Relaxed structures from a DFT study of Cu on Si's site at the C core of the basal 90° Shockley partial in SiC (P63mc)

They can include metastable forms and reference structures, such as a clean host or a free molecule. Learned potentials proposed many of the starting structures, and made any amorphous part.

The defect in the dipole's cell (C448CuSi447, net moment 1 μB), relaxed in r2SCAN:
896
Lattice="19.5527 -20.1928 -1.5565 17.7566 20.1928 1.5522 0 0 12.3107" pbc="T T T"
C 8.895 -5.5 -0.064
C 17.578 -17.965 -0.012
Si 19.368 -17.341 -0.007
C 19.453 -15.448 -0.008
Si 15.937 -14.796 -0.01
Si 21.241 -14.821 -0.008
C 15.969 -12.906 -0.011
C 21.282 -12.919 -0.01
Si 14.205 -12.277 -0.012
Si 19.511 -12.287 -0.01
Si 24.851 -12.306 -0.016
C 14.205 -10.405 -0.014
C 19.521 -10.396 -0.011
C 24.865 -10.395 -0.012
Si 12.43 -9.794 -0.016
Si 17.743 -9.767 -0.012
Si 23.083 -9.753 -0.011
Si 28.433 -9.76 -0.014
C 12.414 -7.921 -0.022
C 17.722 -7.874 -0.012
C 23.077 -7.843 -0.009
C 28.443 -7.83 -0.008
Si 8.885 -7.351 -0.035
Si 14.175 -7.29 -0.015
Si 19.491 -7.241 -0.011
Si 24.859 -7.196 -0.008
Si 30.236 -7.205 -0.016
C 14.137 -5.417 -0.014
C 19.438 -5.351 -0.01
C 24.83 -5.284 -0.003
C 30.263 -5.288 -0.02
Si 10.653 -4.894 -0.03
Si 5.42 -4.803 -0.02
Si 15.878 -4.752 -0.011
Si 21.202 -4.705 -0.01
Si 32.084 -4.689 -0.011
Si 26.62 -4.617 0.031
C 10.677 -3.068 -0.032
C 5.51 -2.912 -0.014
C 15.779 -2.861 -0.005
C 21.086 -2.81 -0.013
C 32.166 -2.784 -0.016
Si 13.993 -2.259 -0.005
Si 3.803 -2.234 0.014
Si 19.266 -2.198 -0.008
Si 24.642 -2.114 0.011
Si 30.377 -2.108 -0.028
C 13.772 -0.373 0.021
C 19.053 -0.313 -0.006
C 36.015 -0.303 -0.004
Si 11.946 0.206 0.046
C 26.565 -2.683 0.091
C 4.069 -0.341 0.075
Si 5.941 0.256 0.115
Si 27.168 0.538 0.371
Cu 9.254 0.093 1.04
C 8.113 -2.996 1.363
Si 25.077 0.535 1.403
C 20.23 -17.978 1.535
Si 22.036 -17.358 1.541
C 22.117 -15.463 1.533
C 16.805 -15.433 1.528
Si 18.583 -14.808 1.529
Si 23.916 -14.845 1.528
C 13.325 -12.884 1.528
C 18.622 -12.912 1.528
C 23.952 -12.934 1.525
Si 16.856 -12.283 1.527
Si 22.177 -12.292 1.528
C 11.549 -10.412 1.525
C 16.86 -10.4 1.526
C 22.19 -10.392 1.528
C 27.539 -10.406 1.525
Si 9.773 -9.808 1.522
Si 15.085 -9.78 1.526
Si 20.408 -9.761 1.528
Si 25.76 -9.751 1.527
C 9.766 -7.943 1.51
C 15.065 -7.898 1.524
C 20.392 -7.861 1.529
C 25.763 -7.829 1.53
Si 11.532 -7.33 1.523
Si 16.826 -7.259 1.527
Si 22.168 -7.224 1.529
Si 27.55 -7.186 1.535
C 11.514 -5.47 1.524
C 6.272 -5.441 1.515
C 16.775 -5.374 1.529
C 22.12 -5.329 1.53
C 27.558 -5.266 1.547
Si 8.048 -4.858 1.457
Si 13.251 -4.802 1.524
Si 18.528 -4.727 1.529
Si 23.893 -4.674 1.533
Si 29.387 -4.655 1.533
C 2.899 -2.865 1.542
C 13.184 -2.919 1.533
C 18.413 -2.834 1.531
C 23.776 -2.78 1.535
C 29.456 -2.758 1.534
Si 11.41 -2.357 1.514
Si 6.413 -2.341 1.522
Si 16.61 -2.219 1.536
Si 21.938 -2.174 1.531
Si 33.12 -2.174 1.528
C 21.691 -0.292 1.528
C 33.363 -0.281 1.501
Si 19.89 0.328 1.537
Si 35.164 0.336 1.525
Si 29.926 0.394 1.524
C 8.883 2.174 1.469
C 14.37 2.171 1.546
C 19.721 2.22 1.539
Si 10.709 2.706 1.523
Si 16.143 2.817 1.543
Si 21.465 2.866 1.538
Si 31.857 2.893 1.544
C 10.67 4.639 1.535
C 5.244 4.703 1.541
C 16.06 4.708 1.541
C 21.393 4.75 1.544
C 31.919 4.779 1.543
Si 7.051 5.314 1.518
Si 12.455 5.301 1.54
Si 17.832 5.353 1.541
Si 28.424 5.457 1.548
C 7.074 7.235 1.531
C 12.437 7.218 1.541
C 17.794 7.249 1.543
C 23.117 7.284 1.546
C 28.424 7.322 1.542
Si 10.651 7.852 1.539
Si 16.009 7.866 1.543
Si 21.34 7.889 1.544
Si 26.649 7.916 1.547
C 10.657 9.772 1.543
C 16.006 9.763 1.544
C 21.33 9.768 1.542
C 26.644 9.777 1.537
Si 14.229 10.4 1.544
Si 19.559 10.398 1.543
Si 24.868 10.386 1.539
C 14.253 12.308 1.547
C 19.576 12.29 1.545
C 24.868 12.254 1.534
Si 16.043 12.929 1.547
Si 21.352 12.903 1.542
C 16.1 14.824 1.55
C 21.399 14.787 1.544
Si 27.662 -2.092 1.607
C 11.166 -0.508 1.562
C 1.353 -0.314 1.553
C 16.385 -0.334 1.553
Si 3.16 0.308 1.569
Si 14.557 0.277 1.571
C 3.349 2.199 1.555
C 30.082 2.288 1.558
C 24.908 2.387 1.55
Si 5.173 2.805 1.553
Si 26.66 2.991 1.602
C 26.662 4.847 1.573
Si 23.144 5.405 1.55
Si 17.897 15.451 1.55
C 18.011 17.348 1.557
Si 16.261 17.995 1.553
C 28.156 -0.239 1.737
C 6.827 -0.493 1.774
C 8.264 -0.47 2.588
Si 8.845 -2.33 2.914
Si 8.885 -7.338 3.044
C 8.883 -5.477 3.019
Si 10.625 -4.841 3.049
Si 24.683 -2.118 3.043
C 24.409 -0.236 3
C 30.821 -0.249 3.015
Si 22.552 0.361 3.047
Si 7.912 2.751 3.005
C 7.94 4.667 3.048
C 17.574 -17.964 3.067
Si 19.364 -17.34 3.072
C 19.45 -15.447 3.069
Si 15.948 -14.783 3.068
Si 21.238 -14.82 3.07
C 15.976 -12.899 3.067
C 21.281 -12.918 3.067
Si 14.207 -12.279 3.068
Si 19.51 -12.287 3.068
Si 24.851 -12.304 3.063
C 14.207 -10.407 3.066
C 19.52 -10.396 3.067
C 24.865 -10.394 3.066
Si 12.432 -9.798 3.063
Si 17.742 -9.768 3.066
Si 23.083 -9.753 3.067
Si 28.433 -9.758 3.067
C 12.42 -7.93 3.057
C 17.721 -7.876 3.066
C 23.077 -7.843 3.068
C 28.443 -7.829 3.075
Si 14.176 -7.29 3.062
Si 19.49 -7.242 3.067
Si 24.859 -7.197 3.069
Si 30.236 -7.205 3.076
C 14.138 -5.415 3.062
C 19.436 -5.352 3.068
C 24.833 -5.287 3.069
C 30.265 -5.288 3.085
Si 5.421 -4.805 3.062
Si 15.877 -4.75 3.067
Si 21.2 -4.707 3.069
Si 32.091 -4.697 3.075
Si 26.623 -4.619 3.076
C 10.59 -2.955 3.056
C 5.517 -2.92 3.066
C 15.771 -2.857 3.073
C 21.08 -2.815 3.069
C 32.186 -2.802 3.079
C 26.573 -2.687 3.078
Si 13.978 -2.255 3.077
Si 3.799 -2.24 3.078
Si 19.263 -2.199 3.071
Si 30.415 -2.112 3.07
C 13.677 -0.375 3.121
C 3.994 -0.342 3.106
C 19.042 -0.315 3.069
C 36.005 -0.301 3.076
Si 0.507 0.323 3.094
Si 17.241 0.309 3.079
Si 32.565 0.36 3.053
C 11.636 2.099 3.084
C 6.055 2.151 3.083
C 17.064 2.202 3.078
C 22.351 2.248 3.079
C 32.71 2.254 3.077
C 27.525 2.377 3.148
Si 13.435 2.769 3.084
Si 18.819 2.843 3.076
Si 24.068 2.93 3.1
Si 34.484 2.87 3.078
Si 29.275 2.998 3.093
C 13.366 4.671 3.08
C 18.736 4.73 3.079
C 24.028 4.802 3.1
C 29.298 4.85 3.083
Si 9.751 5.278 3.069
Si 15.148 5.329 3.081
Si 20.496 5.374 3.081
Si 25.78 5.445 3.106
Si 31.068 5.435 3.082
C 9.755 7.209 3.078
C 15.117 7.234 3.081
C 20.461 7.264 3.082
C 25.768 7.312 3.09
Si 7.976 7.866 3.074
Si 13.329 7.856 3.081
Si 18.68 7.878 3.081
Si 23.992 7.905 3.085
Si 29.309 7.917 3.081
C 13.331 9.764 3.083
C 18.672 9.766 3.082
C 23.984 9.772 3.079
Si 11.553 10.418 3.082
Si 16.899 10.399 3.082
Si 22.213 10.395 3.08
C 11.57 12.343 3.086
C 16.922 12.298 3.085
C 22.223 12.278 3.08
Si 18.703 12.92 3.084
Si 23.997 12.877 3.073
Si 13.368 12.951 3.085
C 18.76 14.811 3.087
C 13.415 14.851 3.086
Si 20.546 15.432 3.085
Si 15.226 15.467 3.088
C 15.332 17.366 3.089
Si 18.919 17.982 3.096
Si 11.762 0.199 3.167
Si 5.787 0.268 3.16
Si 27.875 0.564 3.443
Si 8.327 0.251 4.348
C 8.068 -2.994 4.495
Si 29.97 0.539 4.473
C 8.779 2.107 4.531
C 20.228 -17.977 4.61
Si 22.032 -17.356 4.616
C 22.115 -15.461 4.608
C 16.803 -15.435 4.607
Si 18.582 -14.809 4.609
Si 23.913 -14.842 4.604
C 13.321 -12.891 4.607
C 18.622 -12.913 4.607
C 23.95 -12.932 4.602
Si 16.856 -12.282 4.607
Si 22.176 -12.292 4.605
C 11.549 -10.412 4.602
C 16.86 -10.399 4.606
C 22.19 -10.391 4.606
C 27.539 -10.405 4.603
Si 9.773 -9.808 4.597
Si 15.085 -9.778 4.604
Si 20.409 -9.76 4.606
Si 25.76 -9.75 4.605
C 9.767 -7.945 4.582
C 15.065 -7.895 4.602
C 20.394 -7.859 4.606
C 25.762 -7.827 4.609
Si 11.532 -7.327 4.588
Si 16.825 -7.258 4.604
Si 22.17 -7.221 4.607
Si 27.545 -7.176 4.614
C 6.264 -5.453 4.595
C 11.513 -5.465 4.581
C 16.774 -5.373 4.606
C 22.127 -5.324 4.607
C 27.536 -5.242 4.626
Si 8.028 -4.859 4.554
Si 13.252 -4.804 4.6
Si 18.528 -4.727 4.607
Si 23.904 -4.667 4.606
Si 29.341 -4.604 4.61
C 2.902 -2.86 4.618
C 13.187 -2.923 4.609
C 18.412 -2.834 4.609
C 23.81 -2.765 4.598
C 29.339 -2.63 4.606
Si 11.421 -2.371 4.622
Si 6.386 -2.286 4.614
Si 16.611 -2.219 4.611
Si 21.95 -2.172 4.6
Si 33.131 -2.175 4.61
C 1.367 -0.315 4.639
C 16.396 -0.334 4.614
C 21.691 -0.292 4.577
C 33.363 -0.282 4.607
Si 14.58 0.282 4.626
Si 19.889 0.328 4.597
Si 35.162 0.337 4.618
Si 25.117 0.388 4.599
C 3.362 2.193 4.641
C 14.387 2.175 4.616
C 19.716 2.22 4.613
C 24.955 2.286 4.631
C 30.14 2.39 4.622
Si 10.67 2.685 4.603
Si 5.191 2.795 4.642
Si 16.153 2.821 4.616
Si 21.458 2.866 4.615
Si 31.89 2.936 4.618
C 10.649 4.62 4.614
C 5.249 4.698 4.625
C 16.066 4.711 4.618
C 21.39 4.752 4.62
C 26.66 4.834 4.649
C 31.939 4.808 4.619
Si 7.055 5.312 4.603
Si 12.446 5.293 4.617
Si 17.835 5.355 4.618
Si 23.137 5.418 4.626
Si 28.424 5.447 4.631
C 7.075 7.234 4.612
C 12.433 7.214 4.619
C 17.796 7.251 4.62
C 23.113 7.292 4.623
C 28.424 7.315 4.623
Si 10.65 7.855 4.616
Si 16.011 7.868 4.619
Si 21.338 7.892 4.621
Si 26.65 7.915 4.626
C 10.657 9.774 4.62
C 16.006 9.764 4.621
C 21.328 9.77 4.619
C 26.643 9.775 4.615
Si 14.229 10.403 4.621
Si 19.558 10.399 4.621
Si 24.869 10.387 4.616
C 14.253 12.311 4.623
C 19.576 12.29 4.622
C 24.869 12.259 4.611
Si 16.043 12.93 4.623
Si 21.352 12.904 4.62
C 16.1 14.826 4.626
C 21.399 14.787 4.621
Si 17.897 15.453 4.626
C 18.01 17.351 4.632
Si 16.258 17.995 4.63
Si 27.38 -2.063 4.674
C 6.583 -0.388 4.712
Si 3.187 0.303 4.668
Si 26.666 2.973 4.675
C 11.011 -0.541 4.828
C 26.893 -0.232 4.798
C 9.482 -0.549 5.526
Si 8.979 -2.381 5.976
C 17.578 -17.965 6.143
Si 19.367 -17.342 6.149
C 19.452 -15.449 6.147
Si 15.937 -14.796 6.145
Si 21.24 -14.821 6.148
C 15.969 -12.906 6.145
C 21.282 -12.919 6.145
Si 14.205 -12.277 6.143
Si 19.511 -12.287 6.145
Si 24.85 -12.304 6.14
C 14.205 -10.405 6.142
C 19.521 -10.395 6.144
C 24.864 -10.394 6.144
Si 12.43 -9.794 6.14
Si 17.743 -9.766 6.144
Si 23.083 -9.752 6.145
Si 28.433 -9.758 6.142
C 12.414 -7.921 6.134
C 17.723 -7.874 6.143
C 23.077 -7.842 6.146
C 28.443 -7.829 6.148
Si 8.885 -7.351 6.119
Si 14.174 -7.287 6.141
Si 19.491 -7.241 6.144
Si 24.859 -7.196 6.148
Si 30.236 -7.205 6.14
C 8.893 -5.501 6.091
C 14.134 -5.41 6.143
C 19.439 -5.351 6.145
C 30.263 -5.288 6.135
Si 10.649 -4.889 6.133
Si 5.413 -4.808 6.133
Si 15.878 -4.751 6.145
Si 21.203 -4.705 6.145
Si 32.084 -4.689 6.145
C 10.656 -3.058 6.141
C 5.495 -2.922 6.135
C 21.087 -2.81 6.142
C 32.167 -2.784 6.14
Si 19.267 -2.198 6.145
Si 30.377 -2.108 6.127
C 19.053 -0.313 6.146
C 24.232 -0.26 6.102
C 30.644 -0.216 6.08
Si 22.487 0.351 6.127
Si 32.498 0.37 6.125
C 11.682 2.119 6.139
C 22.342 2.247 6.15
Si 7.944 2.74 6.111
Si 13.459 2.792 6.15
C 7.95 4.658 6.138
Si 9.755 5.286 6.149
C 24.83 -5.284 6.152
Si 26.62 -4.617 6.187
C 15.777 -2.86 6.151
C 26.565 -2.683 6.247
Si 13.993 -2.258 6.152
Si 3.794 -2.234 6.168
Si 24.642 -2.114 6.166
C 13.782 -0.37 6.173
C 4.049 -0.341 6.232
C 36.016 -0.303 6.15
Si 11.988 0.225 6.211
Si 0.504 0.323 6.169
Si 17.238 0.31 6.157
C 6.09 2.151 6.195
C 17.063 2.202 6.157
C 32.698 2.256 6.156
C 27.512 2.354 6.227
Si 18.82 2.84 6.155
Si 24.062 2.935 6.153
Si 29.266 2.946 6.176
Si 34.48 2.867 6.159
C 13.377 4.686 6.155
C 18.737 4.729 6.158
C 24.025 4.804 6.158
C 29.291 4.819 6.168
Si 15.156 5.336 6.156
Si 20.497 5.373 6.159
Si 25.78 5.443 6.18
Si 31.061 5.424 6.16
C 9.756 7.214 6.155
C 15.121 7.239 6.158
C 20.461 7.263 6.16
C 25.767 7.31 6.166
Si 7.976 7.87 6.152
Si 13.332 7.858 6.156
Si 18.681 7.878 6.159
Si 23.992 7.905 6.162
Si 29.309 7.918 6.159
C 13.333 9.765 6.159
C 18.672 9.766 6.159
C 23.984 9.772 6.156
Si 11.555 10.415 6.16
Si 16.898 10.399 6.16
Si 22.212 10.393 6.158
C 11.576 12.333 6.164
C 16.921 12.298 6.162
C 22.22 12.274 6.157
Si 13.371 12.948 6.165
Si 18.703 12.92 6.161
Si 23.994 12.872 6.151
C 13.421 14.848 6.168
C 18.759 14.812 6.164
Si 20.546 15.434 6.162
Si 15.229 15.466 6.166
C 15.339 17.364 6.17
Si 18.921 17.982 6.174
Si 5.918 0.253 6.293
Si 27.168 0.537 6.526
Si 9.413 0.21 7.356
C 8.076 -3.023 7.52
Si 8.034 -4.873 7.612
Si 25.076 0.535 7.558
C 8.965 2.103 7.578
C 20.229 -17.979 7.691
Si 22.034 -17.359 7.695
C 22.116 -15.463 7.689
C 16.805 -15.433 7.684
Si 18.582 -14.808 7.684
Si 23.915 -14.846 7.683
C 13.325 -12.884 7.683
C 18.622 -12.912 7.684
C 23.951 -12.935 7.681
Si 16.856 -12.283 7.682
Si 22.176 -12.292 7.684
C 11.549 -10.413 7.68
C 16.86 -10.4 7.681
C 22.19 -10.392 7.684
C 27.54 -10.405 7.681
Si 9.773 -9.808 7.678
Si 15.085 -9.78 7.68
Si 20.408 -9.761 7.684
Si 25.76 -9.751 7.683
C 9.766 -7.943 7.665
C 15.066 -7.898 7.677
C 20.392 -7.861 7.684
C 25.763 -7.829 7.686
Si 11.532 -7.328 7.678
Si 16.827 -7.259 7.681
Si 22.168 -7.224 7.685
Si 27.55 -7.186 7.691
C 6.261 -5.453 7.67
C 11.514 -5.468 7.679
C 16.777 -5.374 7.682
C 22.12 -5.329 7.685
C 27.558 -5.266 7.703
Si 13.247 -4.792 7.68
Si 18.53 -4.727 7.684
Si 23.893 -4.674 7.688
Si 29.387 -4.655 7.689
C 2.894 -2.868 7.699
C 13.174 -2.901 7.69
C 18.417 -2.834 7.685
C 23.776 -2.78 7.69
C 29.457 -2.758 7.689
Si 6.376 -2.355 7.68
Si 11.402 -2.315 7.674
Si 16.616 -2.218 7.689
Si 21.938 -2.174 7.686
Si 33.121 -2.174 7.683
C 11.162 -0.425 7.734
C 1.347 -0.315 7.711
C 16.396 -0.333 7.704
C 21.69 -0.292 7.683
C 33.363 -0.281 7.657
Si 3.151 0.306 7.73
Si 14.578 0.282 7.725
Si 19.89 0.328 7.691
Si 35.164 0.336 7.681
Si 29.927 0.394 7.679
C 3.348 2.198 7.712
C 14.379 2.175 7.7
C 19.72 2.221 7.694
C 30.082 2.288 7.714
C 24.908 2.387 7.706
Si 5.175 2.804 7.708
Si 10.751 2.758 7.674
Si 16.149 2.82 7.697
Si 21.464 2.866 7.693
Si 31.857 2.893 7.7
C 5.243 4.704 7.698
C 10.685 4.662 7.689
C 16.064 4.711 7.696
C 21.392 4.75 7.699
C 26.662 4.847 7.728
C 31.919 4.779 7.699
Si 7.051 5.318 7.673
Si 12.466 5.315 7.695
Si 17.834 5.355 7.697
Si 23.144 5.405 7.705
Si 28.424 5.457 7.703
C 7.074 7.237 7.688
C 12.442 7.226 7.697
C 17.796 7.251 7.698
C 23.117 7.284 7.702
C 28.424 7.321 7.697
Si 10.653 7.855 7.695
Si 16.011 7.869 7.698
Si 21.34 7.889 7.699
Si 26.649 7.916 7.703
C 10.658 9.774 7.699
C 16.007 9.764 7.699
C 21.329 9.767 7.697
C 26.643 9.777 7.692
Si 14.229 10.401 7.7
Si 19.558 10.397 7.698
Si 24.868 10.385 7.694
C 14.253 12.309 7.703
C 19.574 12.289 7.7
C 24.868 12.254 7.689
Si 16.043 12.93 7.702
Si 21.35 12.902 7.697
C 16.1 14.824 7.705
C 21.394 14.784 7.698
Si 17.897 15.451 7.705
C 18.012 17.348 7.711
Si 16.262 17.995 7.708
Si 27.662 -2.092 7.763
Si 26.66 2.991 7.757
C 6.738 -0.517 7.907
C 28.156 -0.239 7.892
C 8.261 -0.518 8.601
Si 8.815 -2.346 9.063
Si 7.936 2.728 9.134
C 17.573 -17.964 9.223
Si 19.364 -17.34 9.227
C 19.45 -15.447 9.225
Si 15.948 -14.783 9.223
Si 21.238 -14.82 9.225
C 15.976 -12.899 9.223
C 21.281 -12.918 9.223
Si 14.207 -12.279 9.223
Si 19.51 -12.287 9.223
Si 24.853 -12.308 9.217
C 14.207 -10.408 9.22
C 19.52 -10.396 9.223
C 24.867 -10.396 9.221
Si 12.433 -9.798 9.218
Si 17.742 -9.768 9.222
Si 23.084 -9.754 9.222
Si 28.433 -9.758 9.222
C 12.421 -7.931 9.211
C 17.721 -7.876 9.221
C 23.077 -7.843 9.223
C 28.443 -7.829 9.231
Si 8.884 -7.34 9.199
Si 14.177 -7.29 9.214
Si 19.49 -7.242 9.222
Si 24.859 -7.197 9.224
Si 30.236 -7.205 9.232
C 8.882 -5.48 9.174
C 14.14 -5.414 9.212
C 19.437 -5.353 9.224
C 24.833 -5.287 9.224
C 30.265 -5.288 9.24
Si 5.415 -4.814 9.22
Si 10.622 -4.836 9.198
Si 15.88 -4.75 9.221
Si 21.201 -4.707 9.224
Si 32.091 -4.697 9.23
Si 26.623 -4.619 9.231
C 5.504 -2.936 9.23
C 10.58 -2.945 9.2
C 15.781 -2.858 9.225
C 21.081 -2.815 9.224
C 32.186 -2.802 9.235
C 26.572 -2.687 9.234
Si 13.994 -2.253 9.229
Si 3.792 -2.245 9.238
Si 19.264 -2.199 9.226
Si 24.682 -2.118 9.199
Si 30.415 -2.112 9.226
C 19.044 -0.316 9.225
C 36.003 -0.302 9.233
C 24.408 -0.236 9.155
C 30.821 -0.249 9.17
Si 17.244 0.309 9.236
Si 22.551 0.361 9.202
Si 32.565 0.36 9.208
C 6.064 2.135 9.229
C 11.66 2.113 9.24
C 17.064 2.203 9.235
C 22.351 2.248 9.235
C 32.709 2.254 9.232
Si 13.449 2.779 9.243
Si 18.82 2.843 9.232
Si 34.484 2.87 9.233
Si 29.275 2.998 9.248
C 7.949 4.649 9.187
C 13.373 4.679 9.235
C 18.737 4.73 9.235
C 29.298 4.85 9.238
Si 9.756 5.28 9.224
Si 15.153 5.333 9.237
Si 20.497 5.374 9.237
Si 31.068 5.435 9.237
C 9.756 7.209 9.233
C 15.12 7.237 9.237
C 20.461 7.263 9.237
C 25.768 7.312 9.245
Si 7.977 7.867 9.229
Si 13.331 7.859 9.238
Si 18.681 7.878 9.237
Si 23.992 7.905 9.24
Si 29.309 7.917 9.237
C 13.332 9.766 9.239
C 18.672 9.766 9.237
C 23.983 9.772 9.234
Si 11.553 10.419 9.239
Si 16.898 10.399 9.238
Si 22.211 10.392 9.236
C 11.57 12.344 9.242
C 16.921 12.297 9.24
C 22.219 12.273 9.235
Si 18.702 12.919 9.24
Si 23.993 12.871 9.228
Si 13.369 12.951 9.24
C 18.758 14.809 9.242
C 13.415 14.851 9.241
Si 20.544 15.43 9.24
Si 15.226 15.467 9.243
C 15.333 17.366 9.245
C 13.72 -0.371 9.277
C 3.98 -0.347 9.271
Si 5.774 0.242 9.306
Si 11.857 0.207 9.313
Si 0.505 0.322 9.252
C 27.525 2.377 9.303
Si 24.067 2.93 9.255
C 24.027 4.802 9.255
Si 25.78 5.445 9.262
Si 18.916 17.981 9.252
Si 27.875 0.564 9.598
Si 8.362 0.222 10.411
Si 29.97 0.539 10.628
C 9.767 -7.945 10.738
Si 11.532 -7.328 10.74
C 11.515 -5.465 10.729
Si 8.028 -4.865 10.711
C 8.067 -3.004 10.652
C 21.691 -0.292 10.733
C 8.785 2.091 10.666
Si 7.059 5.297 10.747
C 20.229 -17.977 10.765
Si 22.033 -17.355 10.769
C 22.116 -15.461 10.762
C 16.803 -15.435 10.763
Si 18.582 -14.809 10.764
Si 23.915 -14.845 10.757
C 13.321 -12.891 10.762
C 18.622 -12.913 10.763
C 23.951 -12.935 10.756
Si 16.856 -12.282 10.762
Si 22.177 -12.293 10.76
C 11.549 -10.412 10.757
C 16.86 -10.4 10.761
C 22.191 -10.392 10.761
C 27.539 -10.408 10.757
Si 9.773 -9.808 10.753
Si 15.085 -9.778 10.758
Si 20.409 -9.76 10.761
Si 25.761 -9.751 10.76
C 15.065 -7.896 10.756
C 20.394 -7.859 10.761
C 25.762 -7.828 10.764
Si 16.826 -7.259 10.759
Si 22.17 -7.221 10.762
Si 27.545 -7.177 10.769
C 6.263 -5.458 10.752
C 16.775 -5.374 10.761
C 22.127 -5.324 10.763
C 27.536 -5.243 10.781
Si 13.26 -4.81 10.752
Si 18.528 -4.727 10.762
Si 23.904 -4.667 10.762
Si 29.341 -4.604 10.765
C 2.901 -2.862 10.78
C 13.207 -2.936 10.755
C 18.414 -2.835 10.765
C 23.81 -2.765 10.753
C 29.339 -2.63 10.761
Si 11.45 -2.385 10.754
Si 6.391 -2.295 10.764
Si 16.614 -2.22 10.767
Si 21.95 -2.172 10.756
Si 33.131 -2.175 10.765
Si 27.38 -2.063 10.829
C 6.623 -0.4 10.848
C 1.365 -0.316 10.8
C 16.404 -0.334 10.775
C 33.363 -0.282 10.763
Si 3.184 0.301 10.825
Si 14.591 0.282 10.791
Si 19.889 0.328 10.754
Si 35.161 0.337 10.774
Si 25.117 0.388 10.754
C 3.362 2.192 10.793
C 14.388 2.175 10.778
C 19.716 2.22 10.77
C 24.955 2.286 10.787
C 30.14 2.39 10.777
Si 10.675 2.678 10.756
Si 5.192 2.786 10.785
Si 16.153 2.821 10.775
Si 21.458 2.866 10.771
Si 31.89 2.935 10.774
Si 26.666 2.973 10.83
C 10.65 4.615 10.767
C 5.251 4.69 10.776
C 16.066 4.711 10.775
C 21.39 4.752 10.775
C 26.66 4.834 10.804
C 31.939 4.807 10.775
Si 12.446 5.291 10.772
Si 17.835 5.355 10.775
Si 23.137 5.417 10.782
Si 28.424 5.447 10.786
C 7.078 7.225 10.764
C 12.433 7.213 10.774
C 17.797 7.251 10.776
C 23.113 7.292 10.779
C 28.424 7.315 10.778
Si 10.65 7.853 10.773
Si 16.011 7.868 10.776
Si 21.337 7.891 10.777
Si 26.65 7.914 10.781
C 10.657 9.772 10.776
C 16.007 9.764 10.777
C 21.327 9.769 10.775
C 26.643 9.775 10.77
Si 14.229 10.403 10.778
Si 19.557 10.397 10.776
Si 24.869 10.386 10.772
C 14.253 12.311 10.779
C 19.573 12.288 10.778
C 24.868 12.257 10.766
Si 16.043 12.93 10.779
Si 21.349 12.9 10.775
C 16.1 14.825 10.782
C 21.393 14.782 10.777
Si 17.896 15.452 10.783
C 18.01 17.35 10.79
Si 16.257 17.995 10.787
C 11.09 -0.559 10.909
C 26.892 -0.232 10.953
C 9.607 -0.579 11.47
Si 9.017 -2.359 12.103
C 30.643 -0.216 12.235
C 24.232 -0.26 12.258
Si 0.503 0.324 12.325
Si 17.237 0.308 12.318
Si 22.487 0.351 12.283
Si 32.498 0.37 12.281
C 6.081 2.143 12.344
C 11.661 2.101 12.3
C 17.062 2.201 12.316
C 22.342 2.247 12.305
C 32.698 2.256 12.311
Si 7.926 2.711 12.255
Si 13.445 2.78 12.309
Si 18.819 2.84 12.312
Si 24.062 2.935 12.309
Si 29.266 2.946 12.331
Si 34.48 2.867 12.315
C 7.95 4.649 12.288
C 13.371 4.678 12.311
C 18.736 4.728 12.314
C 24.025 4.804 12.313
C 29.291 4.819 12.324
Si 9.754 5.274 12.305
Si 15.151 5.332 12.312
Si 20.496 5.373 12.315
Si 25.78 5.443 12.336
Si 31.062 5.424 12.315
C 9.756 7.207 12.31
C 15.119 7.235 12.313
C 20.461 7.263 12.316
C 25.768 7.31 12.322
Si 7.977 7.864 12.305
Si 13.33 7.854 12.313
Si 18.68 7.878 12.315
Si 23.992 7.904 12.318
Si 29.309 7.918 12.314
C 13.332 9.762 12.315
C 18.672 9.766 12.316
C 23.984 9.772 12.312
Si 11.555 10.413 12.316
Si 16.898 10.398 12.316
Si 22.212 10.392 12.313
C 11.576 12.332 12.319
C 16.921 12.298 12.318
C 22.22 12.273 12.313
Si 13.371 12.948 12.32
Si 18.703 12.92 12.317
Si 23.994 12.869 12.307
C 13.421 14.848 12.323
C 18.759 14.811 12.32
Si 20.546 15.433 12.319
Si 15.229 15.466 12.322
C 15.339 17.364 12.326
Si 18.92 17.981 12.333
C 27.513 2.354 12.382
